Relaxed surfaces of Ti2SnO6 (P-31m)

Miller indices refer to the conventional cell with roughly a = 5.1 Å, c = 4.5 Å. A slab's termination, or an adsorbate's site, needn't be the most stable one. Unless it was free, the lattice is the bulk crystal's, which may come from another functional.

A (10-11) slab (18 O, 3 Sn and 6 Ti atoms), relaxed in r2SCAN:
27
Lattice="5.0123 0 0 2.5062 6.2156 0 0 0 23.3504" pbc="T T F"
O 3.479 1.076 7.373
O 4.024 3.724 7.699
O 0.795 0.178 8.177
Ti 4.783 2.168 8.16
O 1.587 2.702 8.537
Sn 2.524 4.558 8.707
Ti 2.408 0.863 8.77
O 5.775 5.378 9.333
O 4.083 1.799 9.792
O 3.37 4.372 10.511
O 1.677 0.738 10.764
Ti 5.02 5.342 11.171
O 5.886 3.458 11.429
Sn 5.012 1.592 11.675
O 6.644 5.941 11.921
Ti 2.499 4.058 12.18
O 3.335 2.447 12.586
O 4.148 5.027 12.839
O 0.929 1.386 13.559
O 1.744 4.022 14.017
Ti 2.604 2.322 14.581
Sn 4.995 4.841 14.643
O 3.425 0.482 14.813
Ti 5.242 1.016 15.19
O 4.217 3.006 15.173
O 3.495 5.676 15.652
O 1.533 2.108 15.978

A (10-11) slab with H added as an adsorbate (1 H, 18 O, 3 Sn and 6 Ti atoms, net moment 1 μB), relaxed in r2SCAN with the first 17 atoms held:
28
Lattice="5.0123 0 0 2.5062 6.2156 0 0 0 23.3504" pbc="T T F"
O 3.479 1.076 6.123
O 4.024 3.724 6.449
O 0.795 0.178 6.927
Ti 4.783 2.168 6.91
O 1.587 2.702 7.287
Ti 2.408 0.863 7.52
Sn 2.524 4.558 7.457
O 5.775 5.378 8.083
O 4.083 1.799 8.542
O 3.37 4.372 9.261
O 1.677 0.738 9.514
Ti 5.02 5.342 9.921
O 5.886 3.458 10.179
Sn 5.012 1.592 10.425
O 6.644 5.941 10.671
Ti 2.499 4.058 10.93
O 3.335 2.447 11.336
O 4.163 5.03 11.623
O 0.858 1.411 12.329
O 1.817 4.014 12.756
Ti 2.52 2.282 13.245
O 3.359 0.525 13.508
Sn 4.992 4.841 13.476
Ti 5.085 1.24 13.953
O 4.11 2.932 13.991
H 2.64 4.96 14.598
O 3.261 5.701 14.562
O 1.478 2.113 14.729

A (10-11) slab with H added as an adsorbate (1 H, 18 O, 3 Sn and 6 Ti atoms), relaxed in r2SCAN with the first 17 atoms held:
28
Lattice="5.0123 0 0 2.5062 6.2156 0 0 0 23.3504" pbc="T T F"
O 3.479 1.076 6.123
O 4.024 3.724 6.449
O 0.795 0.178 6.927
Ti 4.783 2.168 6.91
O 1.587 2.702 7.287
Ti 2.408 0.863 7.52
Sn 2.524 4.558 7.457
O 5.775 5.378 8.083
O 4.083 1.799 8.542
O 3.37 4.372 9.261
O 1.677 0.738 9.514
Ti 5.02 5.342 9.921
O 5.886 3.458 10.179
Sn 5.012 1.592 10.425
O 6.644 5.941 10.671
Ti 2.499 4.058 10.93
O 3.335 2.447 11.336
O 4.154 5.041 11.621
O 0.878 1.401 12.331
O 1.812 4.021 12.752
Ti 2.523 2.317 13.283
O 3.362 0.535 13.548
Sn 5.009 4.839 13.454
Ti 5.09 1.237 13.937
O 4.153 2.94 13.98
O 3.265 5.716 14.647
O 1.478 2.128 14.755
H 3.659 5.814 15.524

A (10-11) slab with H added as an adsorbate (1 H, 18 O, 3 Sn and 6 Ti atoms, net moment 1 μB), relaxed in r2SCAN with the first 17 atoms held:
28
Lattice="5.0123 0 0 2.5062 6.2156 0 0 0 23.3504" pbc="T T F"
O 3.479 1.076 6.123
O 4.024 3.724 6.449
O 0.795 0.178 6.927
Ti 4.783 2.168 6.91
O 1.587 2.702 7.287
Ti 2.408 0.863 7.52
Sn 2.524 4.558 7.457
O 5.775 5.378 8.083
O 4.083 1.799 8.542
O 3.37 4.372 9.261
O 1.677 0.738 9.514
Ti 5.02 5.342 9.921
O 5.886 3.458 10.179
Sn 5.012 1.592 10.425
O 6.644 5.941 10.671
Ti 2.499 4.058 10.93
O 3.335 2.447 11.336
O 4.163 5.028 11.632
O 0.869 1.398 12.323
O 1.797 4.01 12.739
Ti 2.518 2.315 13.277
O 3.357 0.539 13.477
Sn 5.016 4.836 13.476
Ti 5.078 1.222 13.923
O 4.13 2.918 13.997
O 3.214 5.701 14.626
O 1.473 2.097 14.742
H 3.564 5.734 15.524

A (10-11) slab (18 O, 3 Sn and 6 Ti atoms), relaxed in HSE06+D4 with the first 17 atoms held:
27
Lattice="5.0123 0 0 2.5062 6.2156 0 0 0 23.3504" pbc="T T F"
O 3.479 1.076 6.123
O 4.024 3.724 6.449
O 0.795 0.178 6.927
Ti 4.783 2.168 6.91
O 1.587 2.702 7.287
Ti 2.408 0.863 7.52
Sn 2.524 4.558 7.457
O 5.775 5.378 8.083
O 4.083 1.799 8.542
O 3.37 4.372 9.261
O 1.677 0.738 9.514
Ti 5.02 5.342 9.921
O 5.886 3.458 10.179
Sn 5.012 1.592 10.425
O 6.644 5.941 10.671
Ti 2.499 4.058 10.93
O 3.335 2.447 11.336
O 4.146 5.018 11.569
O 0.939 1.385 12.286
O 1.747 4.011 12.748
Ti 2.614 2.312 13.303
Sn 5.002 4.837 13.358
O 3.44 0.478 13.535
Ti 5.251 1.008 13.901
O 4.221 3 13.883
O 3.507 5.68 14.35
O 1.538 2.091 14.68

A (10-11) slab with H added as an adsorbate (1 H, 18 O, 3 Sn and 6 Ti atoms, net moment 1 μB), relaxed in HSE06+D4 with the first 17 atoms held:
28
Lattice="5.0123 0 0 2.5062 6.2156 0 0 0 23.3504" pbc="T T F"
O 3.479 1.076 6.123
O 4.024 3.724 6.449
O 0.795 0.178 6.927
Ti 4.783 2.168 6.91
O 1.587 2.702 7.287
Ti 2.408 0.863 7.52
Sn 2.524 4.558 7.457
O 5.775 5.378 8.083
O 4.083 1.799 8.542
O 3.37 4.372 9.261
O 1.677 0.738 9.514
Ti 5.02 5.342 9.921
O 5.886 3.458 10.179
Sn 5.012 1.592 10.425
O 6.644 5.941 10.671
Ti 2.499 4.058 10.93
O 3.335 2.447 11.336
O 4.16 5.021 11.604
O 0.862 1.414 12.308
O 1.821 3.996 12.73
Ti 2.52 2.272 13.218
O 3.363 0.533 13.462
Sn 4.994 4.84 13.452
Ti 5.082 1.237 13.913
O 4.1 2.907 13.96
H 2.62 4.968 14.542
O 3.24 5.705 14.512
O 1.472 2.088 14.682
